Relaxed structures: P-3m1 Ti2O(01-11) on P63/mmc Li3P(10-10)

6 cells of Ti2O(01-11) on 3 of Li3P(10-10), with [2-1-10] along [1-21-3]; the film is strained by +2.2% and −3.2% in the plane and +0.3% along its normal. The learned potential PET-MAD placed the film on the substrate, for up to three pairs of terminations. DFT then relaxed up to 6 Å on each side of the interface, with the rest of the substrate held and the rest of the film rigid, and the same atoms of each slab alone.

The interface (126 Li, 36 O, 42 P and 72 Ti atoms), relaxed in r2SCAN+rVV10:
276
Lattice="4.221 7.5338 0 -8.4421 7.5338 0 0 0 51.84" pbc="T T F"
Li -6.325 5.649 6.794
Li -2.104 5.649 6.794
Li 2.117 5.649 6.794
P -4.216 5.648 8.006
P 0.005 5.648 8.006
P -4.216 13.182 8.006
Li 0.002 0.558 8.063
Li -0.003 3.203 8.063
Li -4.219 8.092 8.063
Li 0.002 8.092 8.063
Li -4.224 10.737 8.063
Li -0.003 10.737 8.063
P -2.109 1.881 9.065
P -6.33 9.415 9.065
P -2.109 9.415 9.065
Li -2.113 4.408 9.198
Li 2.108 4.408 9.198
Li -6.329 6.89 9.202
Li -2.108 6.889 9.202
Li 2.113 6.889 9.202
Li -2.113 11.942 9.198
Li 0.001 1.877 10.373
Li -4.219 5.645 10.421
Li 0.002 5.645 10.421
Li -4.22 9.411 10.373
Li 0.001 9.411 10.373
Li -4.219 13.179 10.421
Li -2.111 3.132 11.606
P -6.33 5.651 11.628
P -2.109 5.651 11.628
P 2.112 5.651 11.628
Li -6.334 8.169 11.607
Li -2.113 8.169 11.607
Li 2.108 8.169 11.607
Li -6.332 10.666 11.606
Li -2.111 10.666 11.606
P 0 1.883 12.819
Li -4.221 4.399 12.819
Li 0 4.399 12.819
Li -4.221 6.902 12.819
Li 0 6.901 12.819
P -4.221 9.417 12.819
P 0 9.417 12.819
Li -4.221 11.933 12.819
Li -4.221 14.435 12.819
Li -2.111 1.884 14.038
Li -6.332 5.65 14.038
Li -2.11 5.65 14.038
Li 2.11 5.65 14.038
Li -6.332 9.417 14.038
Li -2.111 9.417 14.038
Li 0 0.632 15.256
Li 0 3.135 15.256
P -4.221 5.65 15.256
P 0 5.65 15.256
Li -4.221 8.166 15.256
Li 0 8.166 15.256
Li -4.221 10.668 15.256
Li 0 10.668 15.256
P -4.221 13.184 15.256
P -2.111 1.884 16.475
Li -2.111 4.399 16.475
Li 2.111 4.399 16.475
Li -6.332 6.902 16.475
Li -2.111 6.902 16.475
Li 2.111 6.901 16.475
P -6.332 9.417 16.475
P -2.111 9.417 16.475
Li -2.111 11.933 16.475
Li 0 1.883 17.693
Li -4.221 5.65 17.693
Li 0 5.65 17.693
Li -4.221 9.417 17.693
Li 0 9.417 17.693
Li -4.221 13.184 17.693
Li -2.111 3.135 18.912
P -6.332 5.65 18.912
P -2.11 5.65 18.912
P 2.11 5.65 18.912
Li -6.332 8.166 18.912
Li -2.111 8.166 18.912
Li 2.111 8.166 18.912
Li -6.332 10.668 18.912
Li -2.111 10.668 18.912
P 0 1.883 20.13
Li -4.221 4.399 20.13
Li 0 4.399 20.13
Li -4.221 6.902 20.13
Li 0 6.901 20.13
P -4.221 9.417 20.13
P 0 9.417 20.13
Li -4.221 11.933 20.13
Li -4.221 14.435 20.13
Li -2.111 1.884 21.349
Li -6.332 5.65 21.349
Li -2.11 5.65 21.349
Li 2.11 5.65 21.349
Li -6.332 9.417 21.349
Li -2.111 9.417 21.349
Li 0 0.632 22.567
Li 0 3.135 22.567
P -4.221 5.65 22.567
P 0 5.65 22.567
Li -4.221 8.166 22.567
Li 0 8.166 22.567
Li -4.221 10.668 22.567
Li 0 10.668 22.567
P -4.221 13.184 22.567
P -2.111 1.884 23.786
Li -2.111 4.399 23.786
Li 2.111 4.399 23.786
Li -6.332 6.902 23.786
Li -2.111 6.902 23.786
Li 2.111 6.901 23.786
P -6.332 9.417 23.786
P -2.111 9.417 23.786
Li -2.111 11.933 23.786
Li 0 1.883 25.004
Li -4.221 5.65 25.004
Li 0 5.65 25.004
Li -4.221 9.417 25.004
Li 0 9.417 25.004
Li -4.221 13.184 25.004
Li -2.111 3.135 26.223
P -6.332 5.65 26.223
P -2.11 5.65 26.223
P 2.11 5.65 26.223
Li -6.332 8.166 26.223
Li -2.111 8.166 26.223
Li 2.111 8.166 26.223
Li -6.332 10.668 26.223
Li -2.111 10.668 26.223
Li -0.013 4.472 27.332
Li -4.237 11.984 27.305
Li -4.21 6.869 27.431
Li -0.047 6.911 27.398
P 0.065 9.412 27.443
P -4.152 9.466 27.412
Li -4.234 14.444 27.395
P 0.019 1.882 27.456
Li -4.269 4.358 27.564
Li -6.228 9.224 28.516
Li -2.184 5.522 28.619
Li 2.119 5.876 28.741
Li -2.029 9.724 28.718
Li -2.149 13.215 28.757
Li -2.086 2.038 28.855
Li 0.523 3.311 29.472
P -0.065 5.646 29.64
Li -4.541 10.886 29.592
Li 0.338 0.613 29.729
Li -4.115 8.232 29.692
Li -0.113 8.262 29.735
P -4.232 5.718 29.898
P -4.272 13.291 30.028
Li -0.005 10.862 30.511
Li -2.286 6.915 30.848
P -6.304 9.528 30.892
P -1.933 9.371 31.146
Li -1.546 4.445 31.158
Li -5.948 6.979 31.235
Li 2.142 4.542 31.302
Li -2.498 11.975 31.261
Li 0.258 6.661 31.646
Li 3.084 7.318 31.711
P 1.858 9.568 31.706
Li -4.141 9.671 31.746
Li 0.077 2.313 31.939
Ti -0.149 8.953 33.355
O 2.108 4.608 33.505
Ti -2.871 3.884 33.576
O 3.5 7.083 33.608
Ti -5.746 10.158 33.627
Ti -4.296 12.657 33.615
O -3.46 5.847 33.719
Ti -7.123 7.671 33.68
O 0.638 2.11 33.766
Ti -1.48 6.404 33.81
Ti -2.686 10.296 33.818
O -0.678 10.925 33.761
O -2.086 8.324 33.919
Ti -1.352 1.532 33.988
Ti 0.106 4.128 34.027
Ti -5.5 5.344 33.953
Ti -4.123 7.794 33.995
Ti 1.501 6.514 34.077
Ti 0.938 1.989 35.893
Ti 2.322 4.508 35.874
Ti -3.299 5.755 35.919
Ti 3.731 7.01 35.861
Ti -1.815 8.271 35.925
Ti -0.438 10.763 35.854
O -1.135 1.48 36.045
O -5.355 5.221 36.011
O -3.932 7.756 36.038
O -2.516 10.255 35.971
Ti -1.816 3.471 36.144
O 0.273 3.957 36.07
O 1.687 6.496 36.096
Ti -6.036 7.235 36.127
Ti 0.987 8.482 36.113
Ti -4.612 9.756 36.123
Ti -3.215 12.243 36.1
Ti -0.387 5.951 36.209
Ti -0.839 1.329 38.139
Ti -5.07 5.098 38.138
Ti -3.651 7.616 38.144
Ti -2.25 10.127 38.135
Ti 0.571 3.833 38.159
Ti 1.985 6.355 38.155
O -4.314 9.6 38.25
O -2.913 12.111 38.248
O -1.507 3.317 38.269
O -0.09 5.829 38.294
O -5.724 7.087 38.259
O 1.312 8.348 38.259
Ti -2.167 5.322 38.388
Ti -0.76 7.833 38.388
Ti -6.388 9.089 38.388
Ti 0.647 10.344 38.388
Ti -4.981 11.6 38.388
Ti -3.574 14.111 38.388
Ti -1.201 3.153 40.4
Ti 0.206 5.664 40.4
Ti -5.422 6.92 40.4
Ti 1.613 8.175 40.4
Ti -4.015 9.431 40.4
Ti -2.608 11.942 40.4
O -1.871 5.142 40.523
O -0.464 7.654 40.523
O -6.092 8.909 40.523
O 0.943 10.165 40.523
O -4.685 11.42 40.523
O -3.278 13.932 40.523
Ti 0.273 0.856 40.637
Ti 1.68 3.367 40.637
Ti -3.948 4.623 40.637
Ti 3.087 5.879 40.637
Ti -2.541 7.134 40.637
Ti -1.134 9.646 40.637
Ti -1.602 5.006 42.639
Ti -0.194 7.517 42.639
Ti -5.823 8.773 42.639
Ti 1.212 10.028 42.639
Ti -4.415 11.284 42.639
Ti -3.008 13.795 42.639
O -3.638 4.481 42.746
O -2.231 6.992 42.746
O -7.859 8.248 42.746
O -0.824 9.504 42.746
O -6.452 10.759 42.746
O -5.045 13.271 42.746
Ti -0.065 2.708 42.895
Ti 1.342 5.219 42.895
Ti -4.287 6.475 42.895
Ti 2.748 7.73 42.895
Ti -2.88 8.986 42.895
Ti -1.473 11.497 42.895
Ti -3.494 4.425 44.821
Ti -2.087 6.936 44.821
Ti -7.715 8.192 44.821
Ti -0.68 9.447 44.821
Ti -6.308 10.703 44.821
Ti -4.901 13.214 44.821
Ti -1.876 2.07 45.041
Ti -0.469 4.582 45.041
Ti -6.097 5.837 45.041
Ti 0.938 7.093 45.041
Ti -4.69 8.349 45.041
Ti -3.283 10.86 45.041
O 0.094 2.637 45.164
O 1.501 5.148 45.164
O -4.127 6.404 45.164
O 2.908 7.66 45.164
O -2.72 8.915 45.164
O -1.313 11.426 45.164

The strained slab of P-3m1 Ti2O(01-11) alone (36 O and 72 Ti atoms), relaxed in r2SCAN+rVV10:
108
Lattice="4.221 7.5338 0 -8.4421 7.5338 0 0 0 25.6" pbc="T T F"
O 0.733 2.084 7.02
O 2.14 4.595 7.02
O -3.488 5.851 7.02
O 3.547 7.106 7.02
O -2.081 8.362 7.02
O -0.674 10.873 7.02
Ti -2.911 3.883 7.135
Ti -1.504 6.394 7.135
Ti -7.132 7.65 7.135
Ti -0.097 8.905 7.135
Ti -5.725 10.161 7.135
Ti -4.318 12.672 7.135
Ti -1.262 1.536 7.384
Ti 0.144 4.048 7.384
Ti -5.483 5.303 7.384
Ti 1.552 6.559 7.384
Ti -4.076 7.815 7.384
Ti -2.669 10.326 7.384
Ti 0.927 2.009 9.292
Ti 2.334 4.52 9.292
Ti -3.294 5.776 9.292
Ti 3.741 7.032 9.292
Ti -1.887 8.287 9.292
Ti -0.48 10.799 9.292
O -1.122 1.487 9.45
O 0.285 3.998 9.449
O -5.343 5.254 9.449
O 1.692 6.509 9.449
O -3.936 7.765 9.45
O -2.529 10.277 9.45
Ti -1.794 3.488 9.552
Ti -0.387 5.999 9.552
Ti -6.015 7.255 9.552
Ti 1.02 8.511 9.552
Ti -4.608 9.766 9.552
Ti -3.201 12.278 9.552
Ti -0.834 1.352 11.554
Ti 0.573 3.863 11.554
Ti -5.055 5.119 11.554
Ti 1.98 6.374 11.554
Ti -3.648 7.63 11.554
Ti -2.241 10.141 11.554
O -1.5 3.341 11.677
O -0.093 5.852 11.677
O -5.721 7.108 11.677
O 1.314 8.363 11.677
O -4.314 9.619 11.677
O -2.907 12.13 11.677
Ti -2.165 5.343 11.795
Ti -0.758 7.854 11.795
Ti -6.386 9.11 11.795
Ti 0.649 10.365 11.795
Ti -4.979 11.621 11.795
Ti -3.572 14.132 11.795
Ti -1.199 3.174 13.807
Ti 0.208 5.685 13.807
Ti -5.42 6.94 13.807
Ti 1.615 8.196 13.807
Ti -4.013 9.452 13.807
Ti -2.606 11.963 13.807
O -1.869 5.163 13.93
O -0.462 7.674 13.93
O -6.09 8.93 13.93
O 0.945 10.186 13.93
O -4.683 11.441 13.93
O -3.276 13.953 13.93
Ti 0.276 0.877 14.044
Ti 1.683 3.388 14.044
Ti -3.946 4.644 14.044
Ti 3.09 5.9 14.044
Ti -2.539 7.155 14.044
Ti -1.132 9.667 14.044
Ti -1.599 5.027 16.046
Ti -0.192 7.538 16.046
Ti -5.82 8.793 16.046
Ti 1.215 10.049 16.046
Ti -4.413 11.305 16.046
Ti -3.006 13.816 16.046
O -3.636 4.502 16.154
O -2.229 7.013 16.154
O -7.857 8.269 16.154
O -0.822 9.525 16.154
O -6.45 10.78 16.154
O -5.043 13.291 16.154
Ti -0.063 2.729 16.303
Ti 1.344 5.24 16.303
Ti -4.284 6.495 16.303
Ti 2.751 7.751 16.303
Ti -2.877 9.007 16.303
Ti -1.47 11.518 16.303
Ti -3.492 4.446 18.228
Ti -2.085 6.957 18.228
Ti -7.713 8.213 18.228
Ti -0.678 9.468 18.228
Ti -6.306 10.724 18.228
Ti -4.899 13.235 18.228
Ti -1.874 2.091 18.448
Ti -0.467 4.603 18.448
Ti -6.095 5.858 18.448
Ti 0.94 7.114 18.448
Ti -4.688 8.369 18.448
Ti -3.281 10.881 18.448
O 0.097 2.658 18.572
O 1.503 5.169 18.572
O -4.125 6.425 18.572
O 2.911 7.68 18.572
O -2.718 8.936 18.572
O -1.31 11.447 18.572
